Relaxed crystal structures

MgCrO4 (C2/m), relaxed in r2SCAN:
{"group": "C2/m", "cell": {"a": 9.92, "b": 9.125, "c": 6.743, "beta": 103.89}, "sites": [["Mg", "4g", 0, 0.1806, 0], ["Mg", "4i", 0.2043, 0, 0.3641], ["Cr", "4h", 0, 0.2551, 0.5], ["Cr", "4i", 0.2754, 0, 0.9108], ["O", "4i", 0.143, 0, 0.0373], ["O", "4i", 0.2135, 0, 0.6667], ["O", "8j", 0.0441, 0.1556, 0.3167], ["O", "8j", 0.133, 0.3533, 0.6038], ["O", "8j", 0.136, 0.3524, 0.0233]]}

MgCr2O7 (Pa-3), relaxed in r2SCAN:
{"group": "Pa-3", "cell": {"a": 8.658}, "sites": [["Mg", "4a", 0, 0, 0], ["Cr", "8c", 0.3842, 0.3842, 0.3842], ["O", "4b", 0.5, 0.5, 0.5], ["O", "24d", 0.4028, 0.4384, 0.2077]]}

MgCrO4 (Pnma), relaxed in r2SCAN:
{"group": "Pnma", "cell": {"a": 10.314, "b": 5.979, "c": 4.931}, "sites": [["Mg", "4c", 0.2739, 0.25, 0.9468], ["Cr", "4c", 0.092, 0.25, 0.3789], ["O", "4c", 0.1155, 0.25, 0.7016], ["O", "4c", 0.4369, 0.25, 0.1777], ["O", "8d", 0.1661, 0.0321, 0.2377]]}

MgCrO4 (R-3c), relaxed in r2SCAN:
{"group": "R-3c", "cell": {"a": 8.992, "c": 21.073}, "sites": [["Mg", "6b", 0, 0, 0], ["Mg", "12c", 0, 0, 0.1382], ["Cr", "18e", 0.2961, 0, 0.25], ["O", "36f", 0.2025, 0.0221, 0.1887], ["O", "36f", 0.1774, 0.1617, 0.0706]]}

MgCrO4 (R-3c), relaxed in r2SCAN0:
{"group": "R-3c", "cell": {"a": 8.927, "c": 20.925}, "sites": [["Mg", "6b", 0, 0, 0], ["Mg", "12c", 0, 0, 0.1384], ["Cr", "18e", 0.2962, 0, 0.25], ["O", "36f", 0.203, 0.0214, 0.1892], ["O", "36f", 0.1783, 0.1625, 0.071]]}

MgCrO4 (P63mc), relaxed in r2SCAN:
{"group": "P6_3mc", "cell": {"a": 5.47, "c": 5.61}, "sites": [["Mg", "2a", 0, 0, 0], ["Cr", "2b", "1/3", "2/3", 0.338], ["O", "2b", "1/3", "2/3", 0.6164], ["O", "6c", 0.1647, 0.8353, 0.249]]}

Mg2CrO5 (C2/m), relaxed in r2SCAN:
{"group": "C2/m", "cell": {"a": 9.732, "b": 6.399, "c": 7.982, "beta": 120.82}, "sites": [["Mg", "4e", 0.25, 0.25, 0], ["Mg", "4i", 0.0609, 0, 0.2027], ["Cr", "4i", 0.1076, 0.5, 0.2949], ["O", "4i", 0.1587, 0, 0.0451], ["O", "4i", 0.191, 0.5, 0.1602], ["O", "4i", 0.2453, 0.5, 0.5226], ["O", "8j", 0.9934, 0.2904, 0.2431]]}

Mg3Cr2O9 (P21/m), relaxed in r2SCAN:
{"group": "P2_1/m", "cell": {"a": 7.539, "b": 6.897, "c": 8.318, "beta": 116.89}, "sites": [["Mg", "2a", 0, 0, 0], ["Mg", "2e", 0.1219, 0.25, 0.768], ["Mg", "2e", 0.3567, 0.25, 0.2241], ["Cr", "2e", 0.1528, 0.75, 0.7137], ["Cr", "2e", 0.4404, 0.75, 0.2915], ["O", "2e", 0.1125, 0.25, 0.9982], ["O", "4f", 0.0796, 0.555, 0.7831], ["O", "4f", 0.2999, 0.5549, 0.212], ["O", "2e", 0.394, 0.75, 0.7986], ["O", "2e", 0.0579, 0.75, 0.4957], ["O", "2e", 0.6145, 0.75, 0.2274], ["O", "2e", 0.5418, 0.75, 0.5098]]}

Mg3Cr2O9 (Cmcm), relaxed in r2SCAN:
{"group": "Cmcm", "cell": {"a": 14.848, "b": 7.54, "c": 6.897}, "sites": [["Mg", "4a", 0, 0, 0], ["Mg", "8g", 0.114, 0.2411, 0.25], ["Cr", "8g", 0.1444, 0.7047, 0.25], ["O", "4c", 0, 0.1134, 0.25], ["O", "8g", 0.1071, 0.5021, 0.25], ["O", "8g", 0.2464, 0.2015, 0.25], ["O", "16h", 0.1072, 0.1908, 0.5549]]}

MgCrO4 (I-4), relaxed in r2SCAN0:
{"group": "I-4", "cell": {"a": 5.732, "c": 8.191}, "sites": [["Mg", "2a", 0, 0, 0], ["Cr", "2c", 0, 0.5, 0.25], ["O", "8g", 0.0316, 0.2728, 0.1364]]}
